Relaxed structures from a DFT study of the 180° domain wall on (11-20) in wurtzite Al0.917Mg0.042Zr0.042N

They can include metastable forms and reference structures, such as a clean host or a free molecule. Learned potentials proposed many of the starting structures, and made any amorphous part.

The alloy with the wall at one place (Al110Mg5N120Zr5), relaxed in r2SCAN+rVV10:
240
Lattice="9.9964 0 -0.0055 0 10.8622 0.0073 -0.0133 2.7305 23.6015" pbc="T T T"
N 5.28 10.141 0.68
N 7.837 3.013 0.806
Al 9.752 3.031 0.842
N 0.326 4.796 0.841
Al 2.226 4.803 0.849
N 5.317 4.831 0.81
Al 7.261 4.806 0.822
N 7.846 8.303 0.8
N 2.801 8.423 0.824
Al 4.74 8.395 0.783
Al 9.711 8.396 0.83
N 0.241 10.218 0.839
Al 2.18 10.179 0.826
Mg 7.419 10.211 0.753
N 2.788 3.016 0.861
Al 4.704 3.092 0.87
Zr 4.857 0.274 2.348
N 7.86 5.749 2.281
N 5.318 7.522 2.339
Al 7.244 7.494 2.324
Al 9.667 0.291 2.394
N 0.304 2.082 2.382
Al 2.178 2.103 2.394
Al 7.304 2.151 2.407
N 5.379 2.251 2.389
N 2.814 5.724 2.368
Al 4.718 5.716 2.365
Al 9.711 5.714 2.369
N 0.348 7.516 2.382
Al 2.225 7.51 2.362
N 2.752 11.135 2.387
N 7.755 0.333 2.484
N 0.334 4.808 3.947
Al 2.245 4.81 3.943
N 5.179 4.82 3.908
N 2.826 8.422 3.948
Al 4.732 8.352 3.909
N 7.837 8.414 3.916
Al 9.729 8.416 3.916
N 7.879 2.91 3.98
N 2.802 2.975 3.95
Al 9.727 3.001 3.962
Al 4.713 3.057 3.97
Mg 7.236 4.82 3.959
N 0.304 10.235 3.955
Al 2.198 10.22 3.968
Al 7.289 10.215 4.003
N 5.357 10.135 4.106
N 5.379 7.411 5.394
N 0.342 2.085 5.529
Al 2.23 2.099 5.524
N 5.319 2.095 5.491
Al 7.246 2.098 5.503
Al 4.717 5.633 5.479
N 2.798 5.721 5.529
Al 9.735 5.701 5.515
N 0.308 7.535 5.501
Al 2.188 7.502 5.487
Al 7.295 7.483 5.458
N 2.818 11.134 5.523
N 7.838 11.147 5.547
Al 4.722 11.196 5.545
Al 9.727 11.162 5.506
N 7.894 5.77 5.634
N 5.362 4.753 6.978
Al 9.699 8.435 7.04
N 7.747 8.463 7.047
N 2.832 2.995 7.084
Al 4.746 3.011 7.07
N 7.826 2.992 7.088
Al 9.727 2.995 7.072
N 0.321 4.786 7.08
Al 2.22 4.806 7.092
Al 7.235 4.81 7.067
N 2.731 8.436 7.085
Zr 4.813 8.435 7.076
N 0.292 10.244 7.085
Al 2.184 10.269 7.09
Al 7.279 10.306 7.099
N 5.368 10.415 7.13
N 0.333 2.095 8.646
Al 2.234 2.109 8.645
Al 7.224 2.117 8.638
Al 9.735 5.681 8.631
N 0.271 7.523 8.612
Al 2.171 7.486 8.65
Al 7.289 7.51 8.616
N 2.818 11.15 8.649
Al 9.73 11.172 8.636
N 5.316 2.135 8.675
Mg 4.748 5.647 8.682
N 2.697 5.715 8.656
N 7.813 5.698 8.696
Al 4.717 11.224 8.699
N 7.829 11.189 8.656
N 5.415 7.588 8.794
Al 9.777 8.477 10.137
N 7.888 8.551 10.08
N 2.818 2.991 10.224
N 7.831 2.957 10.216
Al 9.725 2.97 10.213
Al 7.211 4.727 10.22
N 0.319 4.764 10.205
Al 2.215 4.79 10.199
N 2.787 8.431 10.21
N 0.339 10.26 10.191
Al 2.226 10.257 10.219
N 5.305 10.256 10.235
Al 7.209 10.313 10.19
Al 4.721 3.001 10.262
Al 4.691 8.463 10.267
N 5.362 4.731 10.372
Al 9.799 5.651 11.739
N 0.223 7.493 11.709
Al 2.213 7.488 11.742
Al 9.718 11.151 11.736
N 0.31 2.064 11.765
Al 2.23 2.063 11.76
N 5.295 2.062 11.784
Al 7.214 2.07 11.761
N 7.87 5.565 11.775
N 2.764 5.714 11.767
Al 4.696 5.699 11.777
N 5.258 7.521 11.813
Zr 7.374 7.515 11.764
N 2.805 11.146 11.764
Al 4.722 11.17 11.782
N 7.783 11.155 11.76
Al 0.391 8.449 13.342
N 9.785 10.161 13.309
Al 0.417 3 13.417
N 2.336 2.994 13.407
Al 5.391 3.023 13.409
N 7.306 2.995 13.408
Al 7.953 4.717 13.447
Al 2.882 4.773 13.421
N 4.794 4.798 13.423
N 9.868 4.779 13.39
N 2.312 8.421 13.39
Al 2.893 10.227 13.424
N 4.822 10.234 13.411
Al 7.914 10.282 13.445
Al 5.352 8.481 13.459
N 7.272 8.52 13.542
N 9.747 7.44 14.797
N 4.826 2.105 14.947
Al 0.42 5.669 14.93
Al 5.402 5.698 14.935
N 7.309 5.699 14.939
Al 2.942 7.508 14.927
Mg 0.407 11.213 14.93
Al 2.926 2.086 14.954
Al 7.912 2.123 14.963
N 9.765 2.249 14.956
N 2.311 5.727 14.958
N 4.832 7.511 14.952
Al 7.86 7.494 14.981
N 2.443 11.146 14.964
Al 5.397 11.167 14.952
N 7.308 11.186 14.971
Al 0.402 3.029 16.518
N 2.312 3.015 16.515
Al 5.406 3.005 16.499
N 7.307 3.022 16.523
Al 2.91 4.809 16.519
N 4.812 4.798 16.476
Al 7.907 4.811 16.531
N 9.814 4.857 16.531
Zr 0.335 8.439 16.531
N 2.41 8.443 16.513
Al 5.419 8.417 16.536
N 4.878 10.235 16.532
Al 2.972 10.284 16.523
N 7.38 8.419 16.555
Al 7.838 10.294 16.559
N 9.714 10.33 16.639
N 4.8 2.11 18.036
Al 5.403 5.703 18.012
N 4.816 7.457 18.001
Al 2.9 2.104 18.075
Al 7.903 2.116 18.076
N 9.81 2.144 18.094
Al 0.416 5.679 18.128
N 2.305 5.722 18.08
N 7.314 5.707 18.093
Al 2.959 7.515 18.113
Al 0.405 11.213 18.136
N 2.304 11.163 18.071
Al 5.398 11.181 18.104
N 7.298 11.186 18.117
Al 7.867 7.517 18.171
N 9.788 7.452 18.233
N 4.759 4.747 19.518
Al 5.399 2.962 19.597
N 7.306 3.022 19.617
Al 2.859 4.787 19.624
Al 7.944 4.8 19.639
N 2.321 8.455 19.649
Mg 5.392 8.516 19.647
Al 0.409 2.996 19.675
N 2.305 2.99 19.654
N 9.845 4.801 19.685
Al 0.405 8.469 19.727
N 7.439 8.469 19.683
Al 2.907 10.292 19.659
Al 7.915 10.271 19.671
N 9.835 10.282 19.676
N 4.76 10.419 19.654
N 2.375 5.712 21.235
Zr 5.345 5.717 21.25
N 7.424 5.771 21.203
Al 7.973 7.59 21.227
Al 0.409 11.174 21.249
N 2.298 11.18 21.233
Al 5.395 11.195 21.214
N 7.305 11.183 21.226
Al 2.9 12.971 21.239
N 4.797 13.011 21.197
Al 7.897 12.984 21.193
N 9.799 12.969 21.22
Al 0.438 5.729 21.251
N 9.872 7.532 21.269
Al 2.849 7.577 21.259
N 4.711 7.601 21.34
N 7.308 3.133 22.617
Al 5.448 2.996 22.73
N 7.313 8.449 22.741
N 4.791 10.267 22.742
Al 0.357 3.023 22.777
N 2.273 3.001 22.788
Al 2.822 4.775 22.846
Al 7.961 4.827 22.768
N 9.874 4.83 22.792
Al 0.397 8.481 22.81
N 2.3 8.473 22.8
Al 5.4 8.525 22.791
Al 2.871 10.246 22.763
Al 7.9 10.228 22.762
N 9.834 10.247 22.757
N 4.75 4.727 22.943

The alloy with the wall at one place (Al110Mg5N120Zr5), relaxed in r2SCAN+rVV10:
240
Lattice="9.9964 0 0.0056 0 10.8622 0.0082 0.013 2.7326 23.5976" pbc="T T T"
N 0.366 10.146 0.72
N 2.823 3.002 0.803
Al 4.726 2.985 0.835
N 7.813 2.952 0.836
Al 9.743 3.004 0.823
N 0.313 4.782 0.772
Al 2.237 4.764 0.819
N 2.871 8.424 0.795
Al 9.783 8.44 0.773
Al 4.759 8.452 0.848
Al 2.249 10.208 0.807
N 5.311 10.214 0.827
Al 7.206 4.692 0.877
N 5.304 4.759 0.868
Al 7.227 10.264 0.886
N 7.835 8.484 0.966
N 0.401 7.42 2.201
Mg 9.746 0.34 2.341
Al 9.732 5.649 2.322
Al 2.294 7.48 2.31
N 2.822 0.286 2.353
Al 4.729 0.281 2.368
N 7.704 0.288 2.413
Al 2.224 2.108 2.357
N 5.306 2.08 2.368
Al 7.212 2.071 2.388
N 0.375 2.242 2.366
N 2.83 5.684 2.362
Al 4.72 5.684 2.37
N 7.824 5.71 2.359
N 5.294 7.497 2.365
Al 7.175 7.493 2.425
N 2.827 3.001 3.935
Al 4.726 2.988 3.916
N 7.826 3.006 3.929
Al 9.739 3.015 3.931
N 0.318 4.845 3.939
Al 2.225 4.795 3.935
N 5.329 4.78 3.897
Al 7.231 4.794 3.94
N 2.747 8.402 3.927
Al 4.704 8.402 3.947
Zr 9.813 8.42 3.939
N 5.258 10.215 3.946
N 7.733 8.428 3.97
Al 2.295 10.278 3.956
Al 7.167 10.267 3.955
N 0.42 10.314 4.056
Al 4.731 5.684 5.43
N 5.314 7.44 5.413
N 0.331 2.131 5.508
Al 2.234 2.1 5.496
N 5.331 2.092 5.451
Al 7.235 2.089 5.482
N 2.821 5.686 5.507
N 7.832 5.712 5.492
Al 9.722 5.667 5.54
Al 7.174 7.501 5.544
N 2.836 11.166 5.525
Al 4.735 11.163 5.514
N 7.833 11.152 5.49
N 0.353 7.44 5.645
Al 2.273 7.5 5.566
Al 9.732 11.199 5.555
N 5.378 4.728 6.931
Al 4.739 2.945 7.015
N 7.828 2.975 7.039
Al 7.281 4.77 7.032
N 2.832 3.005 7.061
Al 9.724 2.981 7.088
N 0.29 4.79 7.099
Al 2.19 4.785 7.056
N 2.698 8.442 7.095
N 7.814 8.446 7.063
Mg 4.743 8.5 7.059
Al 9.732 8.455 7.142
Al 2.217 10.248 7.08
N 0.302 10.266 7.097
Al 7.231 10.281 7.075
N 5.375 10.402 7.061
N 0.346 2.093 8.626
Al 2.229 2.091 8.624
N 5.327 2.131 8.618
Al 7.244 2.105 8.637
N 2.727 5.724 8.639
N 7.75 5.721 8.627
Al 2.166 7.561 8.647
N 2.831 11.165 8.637
Al 4.74 11.174 8.62
N 7.835 11.164 8.645
Zr 4.811 5.696 8.668
Al 9.69 5.72 8.665
N 0.275 7.518 8.682
Al 7.284 7.571 8.662
Al 9.723 11.165 8.671
N 5.415 7.587 8.755
N 7.886 3.053 10.079
N 5.31 10.243 10.142
N 2.797 3.039 10.157
Al 4.707 2.96 10.164
Al 9.76 3.02 10.179
N 0.272 4.83 10.201
Al 2.168 4.793 10.202
Al 7.324 4.77 10.238
N 2.803 8.441 10.179
Al 4.725 8.504 10.206
N 7.852 8.452 10.185
Al 9.746 8.474 10.222
N 0.329 10.242 10.183
Al 2.246 10.227 10.171
Al 7.247 10.217 10.177
N 5.372 4.696 10.37
N 4.754 1.966 11.725
N 0.068 2.126 11.799
Al 2.787 2.057 11.788
Mg 7.958 2.054 11.825
N 2.314 5.742 11.825
Al 2.904 7.519 11.837
N 4.821 7.544 11.821
N 2.348 11.12 11.825
Al 5.435 11.097 11.8
N 7.31 11.062 11.822
Al 0.431 11.168 11.835
Al 0.391 5.767 11.854
Al 5.479 5.82 11.887
N 7.388 5.75 11.863
N 9.856 7.545 11.858
Al 7.931 7.554 11.855
N 7.289 8.489 13.296
Al 7.922 10.226 13.34
Al 0.474 3.022 13.373
N 2.442 3.024 13.405
Zr 5.344 3.014 13.375
Al 7.97 4.843 13.435
N 9.874 4.822 13.409
Al 2.883 4.882 13.387
N 4.775 4.982 13.399
Al 0.447 8.446 13.4
N 2.355 8.447 13.376
Al 5.439 8.451 13.362
Al 2.931 10.241 13.363
N 4.818 10.252 13.363
N 9.833 10.253 13.383
N 7.367 3.058 13.486
N 4.842 7.55 14.926
Al 5.449 11.086 14.914
Al 0.423 11.153 14.927
N 2.319 11.152 14.929
Al 2.889 2.078 15.003
Al 7.962 2.103 14.986
N 9.87 2.113 14.957
N 7.301 5.621 14.978
N 2.348 5.729 14.972
Al 0.442 5.757 14.972
Al 5.449 5.777 14.989
Al 2.922 7.544 14.954
N 9.962 7.546 14.96
Mg 7.916 7.553 14.971
N 7.351 11.157 14.951
N 4.807 2.012 15.117
N 4.765 10.159 16.393
Al 0.434 3.038 16.511
N 2.33 3.03 16.527
Al 2.934 4.837 16.525
N 4.837 4.823 16.515
Al 7.929 4.833 16.524
N 9.839 4.828 16.533
Al 0.446 8.426 16.508
N 2.338 8.438 16.53
Al 5.435 8.38 16.506
Al 2.872 10.221 16.47
Al 7.984 10.238 16.493
N 9.883 10.26 16.521
N 7.358 2.999 16.561
Al 5.459 3.068 16.56
N 7.296 8.535 16.657
N 4.796 7.478 17.994
N 9.89 2.126 18.096
Al 2.888 2.168 18.1
Al 7.996 2.152 18.104
N 4.797 2.271 18.134
Al 0.434 5.734 18.084
N 2.335 5.717 18.095
Al 5.428 5.745 18.083
N 7.344 5.747 18.096
Al 2.939 7.527 18.077
N 9.858 7.536 18.088
Al 7.94 7.569 18.108
Al 0.469 11.175 18.064
N 2.408 11.178 18.073
Zr 5.385 11.16 18.067
N 7.468 11.195 18.074
N 7.35 3.052 19.643
Al 7.942 4.85 19.639
Al 0.433 8.424 19.646
Al 8.025 10.239 19.608
Al 0.449 3.042 19.653
N 2.344 3.034 19.675
Al 5.444 3.097 19.698
Al 2.938 4.847 19.66
N 9.845 4.834 19.663
N 4.844 4.864 19.679
N 2.344 8.428 19.664
Mg 5.435 8.377 19.691
N 7.499 8.464 19.713
Al 2.87 10.238 19.678
N 9.925 10.277 19.654
N 4.739 10.305 19.76
N 7.298 11.269 21.048
Al 0.451 5.714 21.233
N 2.336 5.722 21.232
N 7.353 5.696 21.224
Al 2.937 7.518 21.235
Al 7.981 7.469 21.204
N 9.879 7.517 21.24
Al 0.467 11.193 21.213
Al 5.393 11.226 21.206
Al 2.945 13.001 21.232
N 4.843 13.009 21.237
Al 7.955 13.039 21.192
N 9.848 12.979 21.207
Al 5.443 5.722 21.263
N 2.362 11.185 21.255
N 4.783 7.441 21.353
Al 0.464 8.459 22.743
N 9.825 10.235 22.728
Al 0.458 3.03 22.751
N 2.382 3.044 22.761
Al 5.438 3.035 22.788
N 7.365 2.999 22.778
Al 2.953 4.813 22.762
N 4.877 4.793 22.796
Al 7.938 4.788 22.775
N 9.853 4.8 22.775
N 7.322 8.257 22.785
Al 5.372 8.357 22.797
N 2.384 8.488 22.778
Al 2.989 10.243 22.761
N 5.027 10.245 22.799
Zr 7.713 10.232 22.771

The alloy with the wall at one place (Al110Mg5N120Zr5), relaxed in r2SCAN+rVV10:
240
Lattice="9.9964 0 0 0 10.8622 0 0.0262 2.7505 23.5955" pbc="T T T"
N 0.367 10.145 0.721
N 2.824 3.001 0.803
Al 4.728 2.983 0.832
N 7.814 2.952 0.836
Al 9.745 3.002 0.817
N 0.315 4.781 0.771
Al 2.238 4.763 0.818
N 2.872 8.423 0.795
Al 9.784 8.44 0.767
Al 4.76 8.451 0.846
Al 2.249 10.207 0.807
N 5.312 10.213 0.827
Al 7.208 4.692 0.874
N 5.305 4.758 0.863
Al 7.229 10.264 0.886
N 7.836 8.484 0.965
N 0.403 7.419 2.202
Mg 9.747 0.339 2.337
Al 9.736 5.648 2.316
Al 2.296 7.479 2.31
N 2.823 0.284 2.353
Al 4.73 0.279 2.367
N 7.706 0.288 2.413
Al 2.226 2.107 2.357
N 5.308 2.077 2.364
Al 7.214 2.07 2.386
N 0.377 2.241 2.366
N 2.831 5.683 2.362
Al 4.721 5.683 2.364
N 7.828 5.71 2.356
N 5.297 7.495 2.362
Al 7.177 7.492 2.422
N 2.83 2.998 3.935
Al 4.729 2.985 3.912
N 7.829 3.006 3.928
Al 9.742 3.014 3.926
N 0.323 4.843 3.939
Al 2.229 4.793 3.937
N 5.333 4.777 3.886
Al 7.235 4.794 3.935
N 2.751 8.4 3.926
Al 4.707 8.399 3.944
Zr 9.815 8.419 3.934
N 5.26 10.212 3.945
N 7.735 8.428 3.967
Al 2.297 10.277 3.957
Al 7.169 10.267 3.955
N 0.421 10.313 4.058
N 5.333 2.083 5.442
Al 4.734 5.68 5.418
N 5.318 7.436 5.411
N 0.332 2.13 5.51
Al 2.234 2.096 5.494
Al 7.237 2.086 5.478
N 2.824 5.683 5.509
N 7.843 5.713 5.484
Al 9.734 5.668 5.533
Al 7.178 7.501 5.539
N 2.836 11.161 5.527
Al 4.736 11.158 5.512
N 7.834 11.151 5.492
Al 9.732 11.198 5.55
N 0.358 7.441 5.645
Al 2.276 7.496 5.563
N 5.39 4.703 6.893
Al 4.728 2.939 7.002
N 7.844 2.978 7.037
Al 7.284 4.761 7.012
N 2.829 3.005 7.058
Al 9.733 2.986 7.088
N 0.309 4.792 7.104
Al 2.212 4.788 7.077
N 2.694 8.437 7.098
Mg 4.728 8.504 7.055
N 7.83 8.455 7.053
Al 9.739 8.457 7.142
Al 2.211 10.242 7.088
N 0.306 10.265 7.099
Al 7.229 10.28 7.083
N 5.378 10.392 7.059
N 0.326 2.097 8.622
Al 2.246 2.077 8.605
N 5.292 2.112 8.577
Al 7.231 2.087 8.59
N 2.78 5.718 8.644
Zr 4.904 5.704 8.634
N 7.722 5.72 8.601
Al 9.701 5.732 8.631
Al 2.184 7.523 8.627
Al 7.311 7.567 8.625
N 2.809 11.165 8.618
Al 4.737 11.184 8.594
N 7.828 11.177 8.629
Al 9.739 11.188 8.641
N 0.249 7.508 8.674
N 5.406 7.597 8.707
N 2.344 3.026 10.238
Al 5.422 2.976 10.235
N 7.29 3.083 10.158
N 4.83 10.224 10.228
Al 0.424 3.032 10.27
Al 2.864 4.787 10.33
Al 7.899 4.792 10.288
N 9.82 4.817 10.271
N 2.313 8.439 10.265
N 7.41 8.449 10.263
Al 0.391 8.466 10.309
Al 5.49 8.504 10.311
Al 2.917 10.207 10.251
Al 7.932 10.238 10.284
N 9.852 10.251 10.274
N 4.798 4.735 10.454
N 4.767 1.99 11.681
N 0.018 2.11 11.825
Al 2.851 2.059 11.762
Mg 7.976 2.09 11.775
Al 0.403 5.742 11.822
N 2.301 5.748 11.825
N 7.338 5.732 11.835
N 9.833 7.535 11.842
Al 2.922 7.552 11.804
N 4.823 7.562 11.796
Al 7.936 7.558 11.835
N 2.34 11.117 11.799
Al 5.443 11.089 11.76
N 7.294 11.068 11.798
Al 0.446 11.154 11.814
Al 5.446 5.8 11.866
N 7.289 8.489 13.294
Al 7.915 10.234 13.342
Al 0.47 3.014 13.384
N 2.452 3.015 13.398
Zr 5.334 3.012 13.385
Al 7.955 4.842 13.431
N 9.87 4.82 13.397
Al 2.876 4.883 13.404
N 4.772 4.985 13.418
Al 0.44 8.441 13.406
N 2.357 8.446 13.374
Al 5.434 8.456 13.372
Al 2.926 10.245 13.366
N 4.821 10.268 13.357
N 9.834 10.252 13.377
N 7.356 3.053 13.484
N 4.838 7.552 14.928
Al 5.446 11.089 14.913
Al 0.419 11.151 14.926
N 2.316 11.153 14.929
Al 2.886 2.079 15.005
Al 7.959 2.105 14.983
N 9.868 2.112 14.959
N 7.301 5.624 14.977
N 2.34 5.73 14.979
Al 0.433 5.754 14.969
Al 5.448 5.779 14.995
Al 2.917 7.546 14.953
N 9.958 7.545 14.958
Mg 7.913 7.556 14.97
N 7.349 11.159 14.95
N 4.803 2.013 15.123
N 4.763 10.161 16.393
Al 0.432 3.039 16.515
N 2.327 3.031 16.529
Al 2.932 4.838 16.529
N 4.835 4.826 16.52
Al 7.927 4.834 16.524
N 9.836 4.827 16.529
Al 0.444 8.425 16.51
N 2.336 8.439 16.531
Al 5.432 8.382 16.509
Al 2.87 10.222 16.471
Al 7.982 10.239 16.493
N 9.881 10.26 16.516
N 7.356 3 16.561
Al 5.458 3.071 16.564
N 7.293 8.536 16.658
N 4.794 7.479 17.995
N 9.888 2.126 18.093
Al 2.887 2.168 18.101
Al 7.995 2.153 18.104
N 4.795 2.272 18.136
Al 0.432 5.735 18.084
N 2.332 5.718 18.098
Al 5.427 5.747 18.086
N 7.342 5.748 18.096
Al 2.937 7.528 18.077
N 9.856 7.536 18.083
Al 7.939 7.569 18.108
Al 0.467 11.176 18.065
N 2.406 11.179 18.073
Zr 5.384 11.161 18.066
N 7.467 11.195 18.073
N 7.349 3.053 19.643
Al 7.941 4.85 19.639
Al 0.432 8.425 19.646
Al 8.024 10.239 19.608
N 9.924 10.277 19.649
Al 0.448 3.042 19.655
N 2.343 3.034 19.677
Al 5.443 3.097 19.7
Al 2.937 4.847 19.662
N 9.844 4.834 19.658
N 4.843 4.864 19.68
N 2.343 8.429 19.665
Mg 5.434 8.378 19.691
N 7.498 8.464 19.713
Al 2.869 10.238 19.678
N 4.739 10.305 19.76
N 7.298 11.269 21.048
Al 0.451 5.713 21.234
N 2.336 5.722 21.233
N 7.353 5.696 21.224
Al 2.937 7.518 21.235
Al 7.982 7.469 21.203
N 9.879 7.517 21.235
Al 0.467 11.193 21.213
Al 5.393 11.226 21.206
Al 2.945 13.001 21.232
N 4.843 13.009 21.237
Al 7.955 13.039 21.192
N 9.848 12.979 21.202
Al 5.443 5.723 21.263
N 2.362 11.185 21.256
N 4.782 7.441 21.352
Al 0.465 8.458 22.743
N 9.826 10.234 22.722
Al 0.459 3.03 22.752
N 2.383 3.044 22.762
Al 5.438 3.034 22.788
N 7.365 2.999 22.778
Al 2.953 4.812 22.762
N 4.877 4.792 22.795
Al 7.939 4.788 22.774
N 9.854 4.8 22.769
N 7.323 8.258 22.784
Al 5.373 8.357 22.795
N 2.385 8.488 22.778
Al 2.989 10.243 22.76
N 5.026 10.245 22.797
Zr 7.715 10.232 22.77

The alloy with the wall at one place (Al110Mg5N120Zr5), relaxed in r2SCAN+rVV10:
240
Lattice="9.9964 0 0 0 10.8622 0 0.0262 2.7505 23.5955" pbc="T T T"
N 0.374 10.146 0.725
N 2.831 3.002 0.807
Al 4.735 2.985 0.837
N 7.821 2.953 0.839
Al 9.752 3.003 0.82
N 0.322 4.782 0.775
Al 2.245 4.764 0.821
N 2.879 8.424 0.798
Al 9.791 8.44 0.771
Al 4.767 8.452 0.849
Al 2.257 10.208 0.811
N 5.319 10.214 0.831
Al 7.215 4.692 0.879
N 5.312 4.759 0.868
Al 7.236 10.265 0.889
N 7.843 8.485 0.969
N 0.409 7.42 2.205
Mg 9.754 0.34 2.34
Al 9.741 5.649 2.319
Al 2.302 7.48 2.313
N 2.831 0.286 2.356
Al 4.738 0.281 2.371
N 7.713 0.289 2.416
Al 2.233 2.108 2.361
N 5.315 2.079 2.369
Al 7.221 2.071 2.389
N 0.384 2.242 2.369
N 2.838 5.684 2.364
Al 4.728 5.685 2.37
N 7.833 5.71 2.36
N 5.303 7.497 2.365
Al 7.184 7.493 2.426
N 2.837 3 3.938
Al 4.735 2.988 3.917
N 7.836 3.006 3.93
Al 9.749 3.015 3.929
N 0.328 4.844 3.942
Al 2.234 4.795 3.937
N 5.339 4.78 3.895
Al 7.241 4.794 3.94
N 2.756 8.402 3.929
Al 4.713 8.402 3.947
Zr 9.822 8.419 3.937
N 5.268 10.216 3.949
N 7.742 8.428 3.97
Al 2.304 10.278 3.959
Al 7.177 10.267 3.957
N 0.43 10.314 4.06
Al 4.74 5.685 5.424
N 5.323 7.44 5.412
N 0.341 2.13 5.513
Al 2.244 2.099 5.499
N 5.341 2.092 5.451
Al 7.245 2.088 5.481
N 2.83 5.685 5.508
N 7.843 5.713 5.49
Al 9.732 5.666 5.537
Al 7.184 7.502 5.543
N 2.846 11.166 5.528
Al 4.746 11.164 5.517
N 7.843 11.152 5.492
N 0.363 7.439 5.648
Al 2.281 7.5 5.567
Al 9.742 11.198 5.553
N 5.393 4.725 6.919
Al 4.748 2.946 7.013
N 7.842 2.974 7.035
Al 7.295 4.769 7.03
N 2.84 3.006 7.065
Al 9.737 2.978 7.09
N 0.299 4.788 7.104
Al 2.199 4.787 7.059
N 2.705 8.444 7.096
N 7.827 8.449 7.06
Mg 4.748 8.506 7.054
Al 9.744 8.453 7.143
N 0.313 10.266 7.1
Al 2.229 10.251 7.085
Al 7.243 10.282 7.08
N 5.387 10.404 7.066
N 0.358 2.092 8.64
Al 2.25 2.092 8.63
N 5.332 2.144 8.617
Al 7.254 2.111 8.626
N 2.737 5.722 8.637
Zr 4.825 5.701 8.645
N 7.752 5.719 8.625
Al 2.177 7.565 8.646
N 2.847 11.161 8.64
Al 4.763 11.177 8.624
Al 9.702 5.715 8.662
N 0.277 7.52 8.692
N 5.414 7.596 8.741
Al 7.29 7.573 8.65
N 7.84 11.162 8.651
Al 9.736 11.158 8.667
N 7.901 3.074 10.071
N 2.821 3.025 10.191
Al 4.722 2.962 10.194
Al 9.749 3.01 10.195
N 0.31 4.826 10.224
Al 2.184 4.808 10.232
N 2.832 8.441 10.198
N 7.848 8.432 10.203
Al 4.734 8.482 10.234
N 0.36 10.238 10.201
Al 2.242 10.246 10.194
N 5.341 10.249 10.184
Al 7.254 10.235 10.22
Al 7.302 4.797 10.264
Al 9.727 8.452 10.255
N 5.38 4.735 10.39
N 5.238 2.01 11.666
Al 2.268 2.067 11.738
Mg 7.39 2.058 11.708
N 2.789 5.743 11.74
Al 2.245 7.538 11.749
N 5.299 7.544 11.745
N 7.902 11.038 11.731
N 2.807 11.144 11.741
Al 4.732 11.117 11.714
N 0.343 2.098 11.762
N 7.844 5.746 11.788
Al 4.706 5.81 11.795
Al 9.757 5.765 11.777
N 0.336 7.537 11.775
Al 7.243 7.535 11.751
Al 9.77 11.148 11.753
N 7.309 8.504 13.318
Al 0.446 3.025 13.409
N 2.444 3.009 13.41
Zr 5.313 3.022 13.402
N 9.901 4.812 13.416
Al 2.847 4.861 13.421
N 4.764 4.978 13.445
N 2.383 8.449 13.395
Al 0.45 8.457 13.437
Al 5.441 8.475 13.397
Al 2.912 10.229 13.397
Al 7.951 10.204 13.374
N 9.889 10.239 13.42
N 4.829 10.254 13.381
N 7.366 3.059 13.496
Al 7.959 4.823 13.46
N 4.848 7.55 14.933
Al 5.458 11.088 14.915
Al 0.438 11.154 14.94
N 2.325 11.156 14.943
N 7.358 11.156 14.949
Al 2.895 2.074 15.013
Al 7.957 2.101 14.982
N 9.865 2.107 14.962
N 7.306 5.626 14.983
N 2.341 5.734 14.982
Al 0.443 5.755 14.974
Al 5.458 5.78 14.988
Al 2.937 7.542 14.953
N 9.959 7.539 14.963
Mg 7.924 7.551 14.964
N 4.805 1.997 15.143
N 4.775 10.155 16.398
Al 0.435 3.039 16.52
N 2.33 3.031 16.532
Al 2.94 4.837 16.532
N 4.842 4.825 16.52
Al 7.931 4.832 16.529
N 9.84 4.826 16.533
Al 0.451 8.424 16.514
N 2.344 8.436 16.531
Al 5.444 8.379 16.514
Al 2.883 10.217 16.479
Al 7.991 10.237 16.497
N 9.89 10.259 16.526
N 7.361 2.998 16.565
Al 5.462 3.067 16.569
N 7.305 8.533 16.658
N 4.802 7.477 17.999
N 9.894 2.125 18.097
Al 2.893 2.169 18.105
Al 8 2.151 18.107
N 4.8 2.274 18.143
Al 0.439 5.733 18.088
N 2.34 5.717 18.101
Al 5.434 5.744 18.088
N 7.349 5.746 18.1
Al 2.945 7.527 18.08
N 9.864 7.535 18.087
Al 7.947 7.568 18.111
Al 0.475 11.174 18.072
N 2.416 11.179 18.078
Zr 5.389 11.163 18.068
N 7.473 11.194 18.076
N 7.356 3.053 19.647
Al 7.948 4.85 19.643
Al 0.44 8.424 19.65
Al 8.03 10.239 19.611
Al 0.455 3.042 19.658
N 2.349 3.034 19.681
Al 5.45 3.097 19.705
Al 2.944 4.847 19.665
N 9.851 4.833 19.662
N 4.85 4.864 19.684
N 2.351 8.429 19.668
Mg 5.442 8.378 19.694
N 7.506 8.463 19.715
Al 2.878 10.238 19.683
N 9.931 10.276 19.655
N 4.747 10.305 19.763
N 7.306 11.269 21.051
Al 0.458 5.713 21.237
N 2.343 5.722 21.236
N 7.36 5.696 21.228
Al 2.944 7.518 21.238
Al 7.988 7.47 21.207
N 9.886 7.517 21.239
Al 0.474 11.193 21.217
Al 5.4 11.226 21.209
Al 2.952 13.001 21.236
N 4.85 13.009 21.242
Al 7.961 13.039 21.195
N 9.855 12.979 21.206
Al 5.45 5.723 21.266
N 2.369 11.185 21.259
N 4.79 7.442 21.356
Al 0.472 8.459 22.746
N 9.833 10.235 22.726
Al 0.466 3.03 22.756
N 2.39 3.045 22.765
Al 5.445 3.035 22.792
N 7.372 2.999 22.782
Al 2.96 4.813 22.766
N 4.884 4.793 22.799
Al 7.946 4.789 22.778
N 9.861 4.8 22.773
N 7.33 8.258 22.788
Al 5.38 8.358 22.799
N 2.392 8.488 22.781
Al 2.996 10.243 22.764
N 5.034 10.245 22.801
Zr 7.722 10.232 22.774
